Relaxed structures from a DFT study of CH3 adsorbed on Si-terminated C49-TiSi2(021) (axes a < c < b)

They can include metastable forms and reference structures, such as a clean host or a free molecule. Learned potentials proposed many of the starting structures, and made any amorphous part.

A slab (CH3Si60Ti30), relaxed in rev-vdW-DF2 with the first 50 atoms held:
94
Lattice="11.7086 0 0 -1.6479 11.592 0 0 0 25" pbc="T T F"
Si 1.822 2.099 6
Si 10.859 4.418 6
Si 8.188 6.736 6
Si 5.517 9.055 6
Si 2.845 11.373 6
Si 8.806 2.053 6.371
Si 6.135 4.371 6.371
Si 3.464 6.689 6.371
Si 0.793 9.008 6.371
Si 9.83 11.326 6.371
Ti 7.108 0.096 7.026
Ti 4.437 2.414 7.026
Ti 1.766 4.732 7.026
Ti -0.906 7.051 7.026
Ti 8.132 9.369 7.026
Ti 11.299 2.226 7.299
Ti 8.627 4.544 7.299
Ti 5.956 6.863 7.299
Ti 3.285 9.181 7.299
Ti 0.614 11.499 7.299
Si 9.6 0.269 7.954
Si 6.929 2.587 7.954
Si 4.258 4.906 7.954
Si 1.586 7.224 7.954
Si -1.085 9.543 7.954
Si 4.876 0.222 8.325
Si 2.205 2.541 8.325
Si -0.466 4.859 8.325
Si 8.571 7.177 8.325
Si 5.9 9.496 8.325
Si 0.732 0.844 9.162
Si 9.77 3.162 9.162
Si 7.098 5.481 9.162
Si 4.427 7.799 9.162
Si 1.756 10.117 9.162
Si 7.717 0.797 9.533
Si 5.045 3.115 9.533
Si 2.374 5.434 9.533
Si -0.297 7.752 9.533
Si 8.74 10.07 9.533
Ti 3.347 1.158 10.188
Ti 0.676 3.477 10.188
Ti 9.713 5.795 10.188
Ti 7.042 8.114 10.188
Ti 4.371 10.432 10.188
Ti 10.209 0.97 10.46
Ti 7.538 3.289 10.46
Ti 4.866 5.607 10.46
Ti 2.195 7.926 10.46
Ti -0.476 10.244 10.46
Si 5.842 1.335 11.134
Si 3.17 3.654 11.134
Si 0.51 5.971 11.129
Si 9.545 8.3 11.132
Si 6.863 10.619 11.129
Si 1.146 1.317 11.513
Si 10.182 3.631 11.509
Si 7.479 5.92 11.482
Si 4.834 8.274 11.509
Si 2.166 10.594 11.513
Si 8.71 1.936 12.321
Si 6.029 4.248 12.332
Si 3.362 6.577 12.321
Si 0.694 8.896 12.324
Si 9.733 11.213 12.323
Si 3.922 1.821 12.804
Si 1.251 4.133 12.813
Si 10.315 6.451 12.806
Si 7.607 8.802 12.806
Si 4.939 11.094 12.813
Ti 11.248 2.163 13.331
Ti 8.58 4.472 13.324
Ti 5.891 6.806 13.324
Ti 3.23 9.122 13.331
Ti 0.561 11.439 13.34
Ti 6.455 2.043 13.612
Ti 3.785 4.36 13.612
Ti 1.117 6.678 13.612
Ti 10.155 9.003 13.612
Ti 7.478 11.319 13.612
Si 8.408 6.989 14.224
Si 4.785 0.129 14.367
Si 2.125 2.436 14.367
Si -0.546 4.743 14.369
Si 5.796 9.401 14.369
Si 8.883 2.149 14.636
Si 6.219 4.468 14.648
Si 3.549 6.778 14.636
Si 0.893 9.094 14.636
Si 9.901 11.437 14.635
H 9.847 8.661 15.708
C 9.117 7.807 15.801
H 9.66 7.048 16.383
H 8.286 8.224 16.389

A slab (CH3Si60Ti30), relaxed in rev-vdW-DF2 with the first 50 atoms held:
94
Lattice="11.7086 0 0 -1.6479 11.592 0 0 0 25" pbc="T T F"
Si 1.822 2.099 6
Si 10.859 4.418 6
Si 8.188 6.736 6
Si 5.517 9.055 6
Si 2.845 11.373 6
Si 8.806 2.053 6.371
Si 6.135 4.371 6.371
Si 3.464 6.689 6.371
Si 0.793 9.008 6.371
Si 9.83 11.326 6.371
Ti 7.108 0.096 7.026
Ti 4.437 2.414 7.026
Ti 1.766 4.732 7.026
Ti -0.906 7.051 7.026
Ti 8.132 9.369 7.026
Ti 11.299 2.226 7.299
Ti 8.627 4.544 7.299
Ti 5.956 6.863 7.299
Ti 3.285 9.181 7.299
Ti 0.614 11.499 7.299
Si 9.6 0.269 7.954
Si 6.929 2.587 7.954
Si 4.258 4.906 7.954
Si 1.586 7.224 7.954
Si -1.085 9.543 7.954
Si 4.876 0.222 8.325
Si 2.205 2.541 8.325
Si -0.466 4.859 8.325
Si 8.571 7.177 8.325
Si 5.9 9.496 8.325
Si 0.732 0.844 9.162
Si 9.77 3.162 9.162
Si 7.098 5.481 9.162
Si 4.427 7.799 9.162
Si 1.756 10.117 9.162
Si 7.717 0.797 9.533
Si 5.045 3.115 9.533
Si 2.374 5.434 9.533
Si -0.297 7.752 9.533
Si 8.74 10.07 9.533
Ti 3.347 1.158 10.188
Ti 0.676 3.477 10.188
Ti 9.713 5.795 10.188
Ti 7.042 8.114 10.188
Ti 4.371 10.432 10.188
Ti 10.209 0.97 10.46
Ti 7.538 3.289 10.46
Ti 4.866 5.607 10.46
Ti 2.195 7.926 10.46
Ti -0.476 10.244 10.46
Si 5.853 1.334 11.128
Si 3.179 3.663 11.132
Si 0.497 5.983 11.128
Si 9.537 8.29 11.134
Si 6.865 10.609 11.134
Si 1.113 1.283 11.483
Si 10.176 3.637 11.508
Si 7.509 5.957 11.513
Si 4.841 8.272 11.513
Si 2.168 10.587 11.508
Si 8.704 1.94 12.321
Si 6.037 4.259 12.324
Si 3.367 6.576 12.323
Si 0.696 8.891 12.321
Si 9.723 11.203 12.332
Si 3.95 1.815 12.806
Si 1.24 4.166 12.805
Si 10.281 6.457 12.812
Si 7.616 8.775 12.804
Si 4.945 11.088 12.813
Ti 11.233 2.169 13.325
Ti 8.573 4.485 13.331
Ti 5.904 6.802 13.34
Ti 3.233 9.119 13.331
Ti 0.566 11.427 13.325
Ti 6.459 2.041 13.612
Ti 3.789 4.367 13.612
Ti 1.111 6.683 13.612
Ti 10.15 8.997 13.612
Ti 7.479 11.315 13.612
Si 2.041 2.354 14.222
Si 4.797 0.106 14.369
Si -0.571 4.765 14.369
Si 8.479 7.083 14.367
Si 5.819 9.391 14.367
Si 8.891 2.141 14.636
Si 6.235 4.457 14.636
Si 3.535 6.802 14.635
Si 0.868 9.104 14.636
Si 9.913 11.422 14.649
H 3.477 4.034 15.701
C 2.75 3.177 15.796
H 3.295 2.421 16.38
H 1.918 3.595 16.382
